Relaxed structures from a DFT study of chain-C6 adsorbed on Rh(111)

They can include metastable forms and reference structures, such as a clean host or a free molecule. Learned potentials proposed many of the starting structures, and made any amorphous part.

A slab (C6Rh64), relaxed in rev-vdW-DF2 with the first 32 atoms held:
70
Lattice="10.7803 0 0 -5.3901 9.336 0 0 0 22.5" pbc="T T F"
Rh 0 1.556 6
Rh 2.695 1.556 6
Rh 5.39 1.556 6
Rh 8.085 1.556 6
Rh -1.347 3.89 6
Rh 1.347 3.89 6
Rh 4.043 3.89 6
Rh 6.738 3.89 6
Rh -2.695 6.224 6
Rh 0 6.224 6
Rh 2.695 6.224 6
Rh 5.39 6.224 6
Rh -4.043 8.558 6
Rh -1.348 8.558 6
Rh 1.348 8.558 6
Rh 4.043 8.558 6
Rh 1.347 0.778 8.2
Rh 4.043 0.778 8.2
Rh 6.738 0.778 8.2
Rh 9.433 0.778 8.2
Rh 0 3.112 8.2
Rh 2.695 3.112 8.2
Rh 5.39 3.112 8.2
Rh 8.085 3.112 8.2
Rh -1.347 5.446 8.2
Rh 1.347 5.446 8.2
Rh 4.043 5.446 8.2
Rh 6.738 5.446 8.2
Rh -2.695 7.78 8.2
Rh 0 7.78 8.2
Rh 2.695 7.78 8.2
Rh 5.39 7.78 8.2
Rh 5.384 0.003 10.363
Rh 8.089 0.009 10.362
Rh 10.764 0.011 10.356
Rh 1.332 2.324 10.38
Rh 4.032 2.334 10.355
Rh 6.749 2.336 10.366
Rh 9.424 2.332 10.377
Rh -0.017 4.663 10.374
Rh 2.681 4.668 10.367
Rh 5.393 4.668 10.357
Rh 8.082 4.657 10.356
Rh -1.359 6.995 10.377
Rh 1.338 7 10.357
Rh 4.045 7.009 10.361
Rh 6.733 7.002 10.38
Rh -2.709 9.333 10.374
Rh 8.04 1.542 12.524
Rh 2.722 1.574 12.525
Rh 5.379 1.563 12.53
Rh 1.342 3.891 12.544
Rh 4.031 3.888 12.525
Rh 0.025 6.241 12.525
Rh 2.68 6.226 12.527
Rh 5.338 6.206 12.499
Rh -1.327 8.572 12.53
Rh 1.342 8.557 12.53
Rh 6.685 3.871 12.623
Rh -2.691 6.253 12.576
Rh 3.989 8.543 12.622
Rh -4.012 8.559 12.577
Rh -0.003 1.603 12.65
Rh -1.307 3.875 12.653
C 10.73 0.046 13.869
C 8.099 4.602 13.869
C -2.984 5.599 14.726
C -4.72 8.631 14.728
C -3.497 6.575 15.403
C -4.144 7.694 15.409

A slab (C6Rh64), relaxed in rev-vdW-DF2 with the first 32 atoms held:
70
Lattice="10.7803 0 0 -5.3901 9.336 0 0 0 22.5" pbc="T T F"
Rh 0 1.556 6
Rh 2.695 1.556 6
Rh 5.39 1.556 6
Rh 8.085 1.556 6
Rh -1.347 3.89 6
Rh 1.347 3.89 6
Rh 4.043 3.89 6
Rh 6.738 3.89 6
Rh -2.695 6.224 6
Rh 0 6.224 6
Rh 2.695 6.224 6
Rh 5.39 6.224 6
Rh -4.043 8.558 6
Rh -1.348 8.558 6
Rh 1.348 8.558 6
Rh 4.043 8.558 6
Rh 1.347 0.778 8.2
Rh 4.043 0.778 8.2
Rh 6.738 0.778 8.2
Rh 9.433 0.778 8.2
Rh 0 3.112 8.2
Rh 2.695 3.112 8.2
Rh 5.39 3.112 8.2
Rh 8.085 3.112 8.2
Rh -1.347 5.446 8.2
Rh 1.347 5.446 8.2
Rh 4.043 5.446 8.2
Rh 6.738 5.446 8.2
Rh -2.695 7.78 8.2
Rh 0 7.78 8.2
Rh 2.695 7.78 8.2
Rh 5.39 7.78 8.2
Rh 2.696 0.001 10.364
Rh 10.775 0.001 10.366
Rh 1.343 2.341 10.354
Rh 4.036 2.329 10.378
Rh 6.735 2.336 10.361
Rh 9.431 2.331 10.373
Rh -2.695 4.677 10.353
Rh 0.004 4.668 10.365
Rh 2.688 4.666 10.363
Rh 5.385 4.679 10.351
Rh -4.045 7.026 10.389
Rh -1.339 7.003 10.378
Rh 1.343 7.005 10.351
Rh 4.031 7.006 10.376
Rh 0.003 9.332 10.381
Rh 2.684 9.327 10.388
Rh 5.389 1.568 12.536
Rh 8.074 1.568 12.532
Rh -1.416 3.904 12.521
Rh 4.103 3.892 12.519
Rh 6.732 3.9 12.523
Rh -2.713 6.227 12.533
Rh 5.396 6.228 12.529
Rh -1.353 8.569 12.533
Rh 4.032 8.567 12.527
Rh -0.043 1.595 12.612
Rh 2.721 1.585 12.607
Rh 1.345 3.902 12.573
Rh -0.051 6.236 12.591
Rh 2.741 6.222 12.6
Rh -4.044 8.506 12.672
Rh 1.339 8.616 12.686
C 1.329 0.644 13.94
C 1.344 7.095 13.911
C 1.325 1.927 14.335
C 1.377 5.816 14.334
C 1.338 3.232 14.678
C 1.349 4.521 14.697

A slab (C6Rh64), relaxed in rev-vdW-DF2 with the first 32 atoms held:
70
Lattice="10.7803 0 0 -5.3901 9.336 0 0 0 22.5" pbc="T T F"
Rh 0 1.556 6
Rh 2.695 1.556 6
Rh 5.39 1.556 6
Rh 8.085 1.556 6
Rh -1.347 3.89 6
Rh 1.347 3.89 6
Rh 4.043 3.89 6
Rh 6.738 3.89 6
Rh -2.695 6.224 6
Rh 0 6.224 6
Rh 2.695 6.224 6
Rh 5.39 6.224 6
Rh -4.043 8.558 6
Rh -1.348 8.558 6
Rh 1.348 8.558 6
Rh 4.043 8.558 6
Rh 1.347 0.778 8.2
Rh 4.043 0.778 8.2
Rh 6.738 0.778 8.2
Rh 9.433 0.778 8.2
Rh 0 3.112 8.2
Rh 2.695 3.112 8.2
Rh 5.39 3.112 8.2
Rh 8.085 3.112 8.2
Rh -1.347 5.446 8.2
Rh 1.347 5.446 8.2
Rh 4.043 5.446 8.2
Rh 6.738 5.446 8.2
Rh -2.695 7.78 8.2
Rh 0 7.78 8.2
Rh 2.695 7.78 8.2
Rh 5.39 7.78 8.2
Rh 0.006 0.002 10.348
Rh 5.385 0.004 10.353
Rh 8.093 0.004 10.354
Rh 1.35 2.324 10.369
Rh 4.022 2.309 10.402
Rh 6.734 2.318 10.389
Rh 9.404 2.332 10.368
Rh -0.01 4.674 10.352
Rh 2.693 4.664 10.35
Rh 5.381 4.664 10.356
Rh 8.071 4.68 10.356
Rh -4.041 7.01 10.358
Rh -1.345 7.033 10.394
Rh 1.35 7.009 10.355
Rh 4.047 7.019 10.371
Rh -2.69 9.333 10.4
Rh -0.045 1.679 12.528
Rh 4.011 3.916 12.536
Rh 6.72 3.946 12.531
Rh -1.377 3.957 12.514
Rh 1.346 3.954 12.521
Rh 0.01 6.203 12.517
Rh 2.717 6.215 12.513
Rh 5.407 6.226 12.519
Rh -2.686 6.253 12.536
Rh 1.397 8.487 12.534
Rh 5.349 1.655 12.597
Rh -3.983 8.52 12.623
Rh 4.082 8.518 12.601
Rh 2.639 1.587 12.742
Rh 8.067 1.63 12.666
Rh -1.289 8.556 12.732
C 5.479 0.13 13.887
C 1.214 0.697 13.917
C 6.775 0.331 14.283
C 9.349 0.43 14.293
C -0.087 0.658 14.333
C 8.035 0.714 14.572

A slab (C6Rh64), relaxed in rev-vdW-DF2 with the first 32 atoms held:
70
Lattice="10.7803 0 0 -5.3901 9.336 0 0 0 22.5" pbc="T T F"
Rh 0 1.556 6
Rh 2.695 1.556 6
Rh 5.39 1.556 6
Rh 8.085 1.556 6
Rh -1.347 3.89 6
Rh 1.347 3.89 6
Rh 4.043 3.89 6
Rh 6.738 3.89 6
Rh -2.695 6.224 6
Rh 0 6.224 6
Rh 2.695 6.224 6
Rh 5.39 6.224 6
Rh -4.043 8.558 6
Rh -1.348 8.558 6
Rh 1.348 8.558 6
Rh 4.043 8.558 6
Rh 1.347 0.778 8.2
Rh 4.043 0.778 8.2
Rh 6.738 0.778 8.2
Rh 9.433 0.778 8.2
Rh 0 3.112 8.2
Rh 2.695 3.112 8.2
Rh 5.39 3.112 8.2
Rh 8.085 3.112 8.2
Rh -1.347 5.446 8.2
Rh 1.347 5.446 8.2
Rh 4.043 5.446 8.2
Rh 6.738 5.446 8.2
Rh -2.695 7.78 8.2
Rh 0 7.78 8.2
Rh 2.695 7.78 8.2
Rh 5.39 7.78 8.2
Rh -0.001 0.017 10.383
Rh 8.074 0.002 10.367
Rh -1.335 2.329 10.384
Rh 1.337 2.329 10.357
Rh 4.03 2.326 10.372
Rh 6.735 2.331 10.354
Rh -2.681 4.668 10.37
Rh -0.009 4.673 10.352
Rh 2.681 4.665 10.367
Rh 5.389 4.674 10.356
Rh -4.032 7.014 10.372
Rh -1.344 7.007 10.394
Rh 1.336 6.996 10.372
Rh 4.036 7.008 10.353
Rh -2.701 9.335 10.351
Rh -0.011 9.329 10.369
Rh 8.041 1.546 12.527
Rh 5.418 1.579 12.52
Rh 4.057 3.903 12.533
Rh 6.722 3.895 12.522
Rh -2.736 6.214 12.52
Rh 2.731 6.242 12.524
Rh 5.38 6.219 12.521
Rh 4.002 8.543 12.52
Rh 1.343 8.556 12.542
Rh 2.737 1.604 12.566
Rh -1.412 3.887 12.619
Rh 1.407 3.912 12.562
Rh 0.005 6.281 12.647
Rh -4.09 8.523 12.615
Rh -0.061 1.528 12.669
Rh -1.296 8.543 12.653
C 0.038 4.788 13.867
C -2.578 9.307 13.869
C 1.61 0.321 14.388
C -0.267 3.572 14.38
C 0.712 1.232 14.78
C 0.063 2.34 14.786

A slab (C6Rh64), relaxed in rev-vdW-DF2 with the first 32 atoms held:
70
Lattice="10.7803 0 0 -5.3901 9.336 0 0 0 22.5" pbc="T T F"
Rh 0 1.556 6
Rh 2.695 1.556 6
Rh 5.39 1.556 6
Rh 8.085 1.556 6
Rh -1.347 3.89 6
Rh 1.347 3.89 6
Rh 4.043 3.89 6
Rh 6.738 3.89 6
Rh -2.695 6.224 6
Rh 0 6.224 6
Rh 2.695 6.224 6
Rh 5.39 6.224 6
Rh -4.043 8.558 6
Rh -1.348 8.558 6
Rh 1.348 8.558 6
Rh 4.043 8.558 6
Rh 1.347 0.778 8.2
Rh 4.043 0.778 8.2
Rh 6.738 0.778 8.2
Rh 9.433 0.778 8.2
Rh 0 3.112 8.2
Rh 2.695 3.112 8.2
Rh 5.39 3.112 8.2
Rh 8.085 3.112 8.2
Rh -1.347 5.446 8.2
Rh 1.347 5.446 8.2
Rh 4.043 5.446 8.2
Rh 6.738 5.446 8.2
Rh -2.695 7.78 8.2
Rh 0 7.78 8.2
Rh 2.695 7.78 8.2
Rh 5.39 7.78 8.2
Rh -1.349 2.34 10.356
Rh 1.362 2.335 10.37
Rh 4.034 2.339 10.353
Rh 6.724 2.332 10.368
Rh 0.01 4.68 10.372
Rh 2.698 4.674 10.394
Rh 5.379 4.663 10.372
Rh 8.079 4.675 10.353
Rh -1.348 7.019 10.383
Rh 1.342 7.001 10.35
Rh 4.032 6.996 10.369
Rh 6.727 7.004 10.367
Rh -2.682 9.332 10.384
Rh -0.011 9.331 10.357
Rh 2.683 9.328 10.371
Rh 5.388 9.333 10.353
Rh -0.016 1.561 12.522
Rh 8.1 1.569 12.533
Rh -1.357 3.885 12.521
Rh 1.307 3.881 12.52
Rh 6.774 3.909 12.524
Rh -2.735 6.21 12.521
Rh 5.386 6.222 12.541
Rh -4.086 8.549 12.527
Rh 4.071 8.581 12.52
Rh 2.631 1.554 12.62
Rh 5.45 1.579 12.563
Rh 4.048 3.949 12.646
Rh -0.048 6.19 12.616
Rh 1.39 8.606 12.566
Rh 2.747 6.21 12.653
Rh -1.409 8.531 12.668
C 4.081 2.459 13.866
C 1.466 6.973 13.87
C 3.774 1.244 14.382
C 0.265 7.33 14.384
C 4.111 0.012 14.783
C -0.636 8.237 14.781
